Relaxed crystal structures

Na4(CN)2(CN2) (I-42d), relaxed in r2SCAN:
{"group": "I-42d", "cell": {"a": 8.223, "c": 9.765}, "sites": [["Na", "16e", 0.0621, 0.3039, 0.9541], ["C", "4a", 0, 0, 0], ["N", "8c", 0, 0, 0.126], ["C", "8d", 0.4507, 0.25, 0.125], ["N", "8d", 0.3085, 0.25, 0.125]]}

Li2CN2 (R-3), relaxed in r2SCAN:
{"group": "R-3", "cell": {"a": 14.564, "c": 3.387}, "sites": [["Li", "18f", 0.1732, 0.1928, 0.2666], ["C", "9d", 0.5, 0, 0.5], ["N", "18f", 0.2402, 0.1013, 0.2379]]}

KNa9(CN2)4(N3)2 (P4/mmm), relaxed in r2SCAN:
{"group": "P4/mmm", "cell": {"a": 7.389, "c": 7.425}, "sites": [["K", "1a", 0, 0, 0], ["Na", "1d", 0.5, 0.5, 0.5], ["Na", "8r", 0.2436, 0.2436, 0.2226], ["C", "2f", 0, 0.5, 0], ["N", "4l", 0.3343, 0, 0], ["C", "1b", 0, 0, 0.5], ["N", "2g", 0, 0, 0.3346], ["N", "2e", 0, 0.5, 0.5], ["N", "4o", 0.1591, 0.5, 0.5], ["C", "1c", 0.5, 0.5, 0], ["N", "2h", 0.5, 0.5, 0.1669]]}

Na2CN2 (Pa-3), relaxed in r2SCAN:
{"group": "Pa-3", "cell": {"a": 6.673}, "sites": [["Na", "8c", 0.3102, 0.3102, 0.3102], ["C", "4a", 0, 0, 0], ["N", "8c", 0.1068, 0.1068, 0.1068]]}

Na3Li(CN2)2 (R-3), relaxed in r2SCAN:
{"group": "R-3", "cell": {"a": 9.169, "c": 11.199}, "sites": [["Li", "6c", 0, 0, 0.2975], ["Na", "18f", 0.5829, 0.5482, 0.2244], ["C", "3a", 0, 0, 0], ["C", "9e", 0.5, 0, 0], ["N", "6c", 0, 0, 0.1102], ["N", "18f", 0.0173, 0.233, 0.3546]]}

Na8LiSr(CN2)5(N3) (P4/mmm), relaxed in r2SCAN:
{"group": "P4/mmm", "cell": {"a": 7.255, "c": 7.32}, "sites": [["Sr", "1a", 0, 0, 0], ["Li", "1d", 0.5, 0.5, 0.5], ["Na", "8r", 0.2488, 0.2488, 0.2694], ["C", "2f", 0, 0.5, 0], ["N", "4l", 0.3315, 0, 0], ["C", "1b", 0, 0, 0.5], ["N", "2g", 0, 0, 0.333], ["C", "2e", 0, 0.5, 0.5], ["N", "4o", 0.1707, 0.5, 0.5], ["N", "1c", 0.5, 0.5, 0], ["N", "2h", 0.5, 0.5, 0.1606]]}

KNa3Li(CN2)2(N3) (C2/m), relaxed in r2SCAN:
{"group": "C2/m", "cell": {"a": 7.274, "b": 9.504, "c": 6.043, "beta": 121.47}, "sites": [["Li", "2a", 0, 0, 0], ["K", "2d", 0, 0.5, 0.5], ["Na", "2c", 0, 0, 0.5], ["Na", "4e", 0.25, 0.25, 0], ["C", "4f", 0.25, 0.25, 0.5], ["N", "8j", 0.1345, 0.1763, 0.3079], ["N", "2b", 0, 0.5, 0], ["N", "4i", 0.3232, 0, 0.9576]]}

Na3(CN2)(N3) (Pm-3m), relaxed in SCAN:
{"group": "Pm-3m", "cell": {"a": 7.124}, "sites": [["Na", "1a", 0, 0, 0], ["Na", "8g", 0.2418, 0.2418, 0.2418], ["C", "3d", 0.5, 0, 0], ["N", "6e", 0.3278, 0, 0], ["N", "3c", 0, 0.5, 0.5], ["N", "6f", 0.1651, 0.5, 0.5]]}

Na8Li(CN2)3(N3)3 (Pm-3m), relaxed in r2SCAN:
{"group": "Pm-3m", "cell": {"a": 7.055}, "sites": [["Li", "1a", 0, 0, 0], ["Na", "8g", 0.2419, 0.2419, 0.2419], ["C", "3d", 0.5, 0, 0], ["N", "6e", 0.3252, 0, 0], ["N", "3c", 0, 0.5, 0.5], ["N", "6f", 0.1668, 0.5, 0.5]]}

Na4Li(CN2)2(N3) (I4/mmm), relaxed in r2SCAN:
{"group": "I4/mmm", "cell": {"a": 6.95, "c": 7.022}, "sites": [["Li", "2a", 0, 0, 0], ["Na", "8f", 0.25, 0.25, 0.25], ["C", "4c", 0, 0.5, 0], ["N", "8i", 0.3224, 0, 0], ["N", "2b", 0, 0, 0.5], ["N", "4e", 0, 0, 0.333]]}

Na8Li(CN2)3(N3)3 (P4/mmm), relaxed in r2SCAN:
{"group": "P4/mmm", "cell": {"a": 7.039, "c": 7.137}, "sites": [["Li", "1a", 0, 0, 0], ["Na", "8r", 0.265, 0.265, 0.2323], ["C", "2f", 0, 0.5, 0], ["N", "4l", 0.3245, 0, 0], ["N", "1b", 0, 0, 0.5], ["N", "2g", 0, 0, 0.3352], ["N", "2e", 0, 0.5, 0.5], ["N", "4o", 0.1673, 0.5, 0.5], ["C", "1c", 0.5, 0.5, 0], ["N", "2h", 0.5, 0.5, 0.1725]]}

Na8Li(CN2)3(N3)3 (R3m), relaxed in r2SCAN:
{"group": "R3m", "cell": {"a": 10.008, "c": 12.692}, "sites": [["Na", "3a", 0, 0, 0], ["Na", "3a", 0, 0, 0.2318], ["Na", "9b", 0.1635, 0.8365, 0.0665], ["Na", "9b", 0.167, 0.833, 0.5713], ["Li", "3a", 0, 0, 0.808], ["C", "9b", 0.1633, 0.8367, 0.8209], ["N", "9b", 0.1054, 0.8946, 0.8773], ["N", "9b", 0.1134, 0.8866, 0.3733], ["N", "9b", 0.1654, 0.8346, 0.3132], ["N", "9b", 0.2168, 0.7832, 0.253], ["N", "9b", 0.2212, 0.7788, 0.7654]]}
